Relaxed structures: Pmn21 AgCu2PS4(110) on 4H SiC(10-10)

1 cell of AgCu2PS4(110) on 2 of SiC(10-10), with [001] along [1-210]; the film is strained by +2.5% and +0.0% in the plane and −1.4% along its normal. The learned potential PET-MAD placed the film on the substrate, for up to three pairs of terminations. DFT then relaxed up to 6 Å on each side of the interface, with the rest of the substrate held and the rest of the film rigid, and the same atoms of each slab alone.

The interface (8 Ag, 56 C, 16 Cu, 8 P, 32 S and 56 Si atoms), relaxed in r2SCAN+rVV10:
176
Lattice="6.1479 0 0 0 10.0628 0 0 0 50.4" pbc="T T F"
C 1.536 0.694 6.82
C 4.61 0.694 6.82
Si 1.536 2.399 6.881
Si 4.61 2.399 6.881
C 3.072 3.258 7.439
C 6.146 3.258 7.439
Si 3.072 9.985 7.429
Si 6.146 9.985 7.429
Si 3.072 5.066 7.735
Si 6.146 5.066 7.735
C 3.071 8.194 7.666
C 6.146 8.194 7.666
Si 1.535 7.62 8.401
Si 4.609 7.62 8.401
C 1.536 5.689 8.473
C 4.61 5.689 8.473
C 3.073 0.627 9.347
C 6.147 0.627 9.347
Si 0 2.467 9.382
Si 3.074 2.467 9.382
Si 1.536 0.002 10.217
Si 4.61 0.002 10.217
C 1.536 3.169 10.205
C 4.61 3.169 10.205
Si 1.537 5.047 10.277
Si 4.611 5.047 10.277
C 1.536 8.179 10.254
C 4.61 8.179 10.254
C 3.073 5.664 11.122
C 6.147 5.664 11.122
Si 0 7.579 11.116
Si 3.074 7.579 11.116
C 1.537 0.625 12.011
C 4.611 0.625 12.011
Si 1.537 2.516 12.011
Si 4.611 2.516 12.011
Si 0 0.001 12.899
Si 3.074 0.001 12.899
C 0 3.147 12.899
C 3.074 3.147 12.899
Si 0 5.033 12.899
Si 3.074 5.033 12.899
C 0 8.178 12.899
C 3.074 8.178 12.899
C 1.537 5.656 13.786
C 4.611 5.656 13.786
Si 1.537 7.548 13.786
Si 4.611 7.548 13.786
C 0 0.625 14.673
C 3.074 0.625 14.673
Si 0 2.516 14.673
Si 3.074 2.516 14.673
Si 1.537 0.001 15.561
Si 4.611 0.001 15.561
C 1.537 3.147 15.561
C 4.611 3.147 15.561
Si 1.537 5.033 15.561
Si 4.611 5.033 15.561
C 1.537 8.178 15.561
C 4.611 8.178 15.561
C 0 5.656 16.448
C 3.074 5.656 16.448
Si 0 7.548 16.448
Si 3.074 7.548 16.448
C 1.537 0.625 17.336
C 4.611 0.625 17.336
Si 1.537 2.516 17.336
Si 4.611 2.516 17.336
Si 0 0.001 18.223
Si 3.074 0.001 18.223
C 0 3.147 18.223
C 3.074 3.147 18.223
Si 0 5.033 18.223
Si 3.074 5.033 18.223
C 0 8.178 18.223
C 3.074 8.178 18.223
C 1.537 5.656 19.11
C 4.611 5.656 19.11
Si 1.537 7.548 19.11
Si 4.611 7.548 19.11
C 3.069 0.625 19.994
C 6.134 0.627 20.005
Si 3.065 2.527 20
Si 6.132 2.528 20.007
Si 1.53 0.004 20.863
Si 4.597 0.001 20.884
C 1.524 3.146 20.868
C 4.591 3.144 20.894
Si 1.537 5.031 20.876
Si 4.611 5.033 20.885
C 1.54 8.186 20.907
C 4.626 8.183 20.923
C 3.073 5.677 21.728
C 0.006 5.637 21.771
Si 0.023 7.524 21.808
Si 3.079 7.541 21.782
C 1.535 0.64 22.627
C 4.564 0.631 22.682
Si 1.53 2.542 22.665
Si 4.547 2.544 22.713
Si 3.025 0.017 23.519
Si 0.001 0.06 23.482
C 6.123 3.085 23.501
C 3.016 3.182 23.529
Si 3.042 5.029 23.504
Si 0.036 4.972 23.592
C 3.079 8.229 23.639
C 0.065 8.259 23.701
C 4.613 5.726 24.18
Si 4.646 7.483 24.313
C 1.543 5.641 24.37
Si 1.596 7.419 24.452
Ag 5.957 1.673 25.331
Cu 2.298 3.627 25.432
S 2.623 0.959 25.569
Cu 4.723 5.882 26.093
S 4.735 3.528 26.439
S 2.05 7.793 26.742
S 5.132 9.517 27.041
P 3.073 9.613 27.059
S 1.793 4.132 27.604
P 5.881 4.088 28.008
Cu 2.852 6.089 28.177
S 5.183 6.049 28.304
S 2.267 0.281 28.835
Cu 6.131 0.463 28.821
Ag 3.002 2.696 29.341
S 5.528 2.647 29.437
S 2.45 6.941 30.358
Ag 6.121 7.136 30.476
Cu 3.002 9.162 30.707
S 5.287 9.488 30.732
Cu 6.084 3.57 31.355
S 2.202 3.729 31.576
P 2.968 5.633 31.915
S 5.029 5.464 32.055
S 1.956 0.285 32.385
P 6.042 0.117 32.528
S 5.279 2.021 32.87
Cu 3.018 2.173 33.093
S 2.215 6.329 33.71
Cu 6.101 6.638 33.689
S 5.515 8.826 34.019
Ag 3.003 8.755 34.068
Ag 6.079 3.003 35.13
S 2.438 2.918 35.172
Cu 3.025 5.104 35.497
S 5.287 5.421 35.483
Cu 6.084 9.565 36.106
S 2.202 9.725 36.327
P 2.968 1.566 36.666
S 5.029 1.397 36.806
S 1.956 6.281 37.136
P 6.042 6.113 37.279
S 5.279 8.017 37.621
Cu 3.018 8.169 37.844
Cu 6.101 2.571 38.44
S 2.215 2.262 38.461
Ag 3.022 4.653 38.794
S 5.522 4.758 38.772
S 2.461 8.978 39.893
Ag 6.077 8.99 39.869
Cu 3.033 1.109 40.296
S 5.328 1.383 40.26
Cu 5.915 5.475 40.872
S 2.072 5.77 40.958
P 2.905 7.613 41.423
Cu 3.255 4.092 41.726
S 4.968 7.394 41.661
S 2.035 2.244 42.027
P 6.092 2.119 42.067
S 5.329 3.985 42.489
Cu 6.141 8.978 42.665
Ag 3.32 0.287 43.061
S 2.065 8.223 43.189
S 5.639 0.867 43.634

The strained slab of Pmn21 AgCu2PS4(110) alone (8 Ag, 16 Cu, 8 P and 32 S atoms), relaxed in r2SCAN+rVV10:
64
Lattice="6.1479 0 0 0 10.0628 0 0 0 32" pbc="T T F"
S 2.489 0.85 6.972
S 5.089 3.549 7.392
Ag 0.168 1.411 7.532
Cu 3.011 2.817 7.921
S 2.188 7.787 8.155
P 2.925 9.669 8.55
S 5.027 9.563 8.591
Cu 0.081 7.721 8.822
S 1.835 4.385 8.923
P 5.913 4.162 9.162
S 5.104 6.02 9.628
Cu 2.829 6.263 9.736
Cu 6.057 0.6 10.313
S 2.188 0.364 10.357
Ag 2.927 2.832 10.715
S 5.465 2.811 10.698
S 2.375 7.008 11.824
Ag 6.02 7.124 11.791
Cu 2.959 9.202 12.142
S 5.223 9.516 12.137
Cu 6.02 3.598 12.761
S 2.138 3.757 12.982
P 2.905 5.661 13.321
S 4.966 5.492 13.461
S 1.892 0.313 13.791
P 5.979 0.145 13.934
S 5.215 2.05 14.276
Cu 2.954 2.202 14.499
S 2.151 6.358 15.116
Cu 6.038 6.666 15.095
S 5.451 8.854 15.425
Ag 2.939 8.783 15.474
Ag 6.015 3.031 16.536
S 2.374 2.946 16.578
Cu 2.962 5.133 16.902
S 5.223 5.449 16.888
Cu 6.02 9.594 17.512
S 2.138 9.753 17.733
P 2.905 1.594 18.072
S 4.966 1.425 18.212
S 1.892 6.309 18.542
P 5.979 6.141 18.685
S 5.215 8.046 19.027
Cu 2.954 8.197 19.25
Cu 6.038 2.599 19.846
S 2.151 2.291 19.867
Ag 2.958 4.682 20.2
S 5.458 4.787 20.177
S 2.397 9.007 21.299
Ag 6.013 9.018 21.275
Cu 2.969 1.137 21.701
S 5.264 1.411 21.666
Cu 5.852 5.503 22.278
S 2.008 5.798 22.363
P 2.842 7.641 22.829
Cu 3.191 4.121 23.132
S 4.905 7.423 23.067
S 1.972 2.272 23.433
P 6.028 2.147 23.473
S 5.266 4.014 23.895
Cu 6.077 9.006 24.071
Ag 3.256 0.315 24.467
S 2.002 8.251 24.595
S 5.576 0.896 25.04
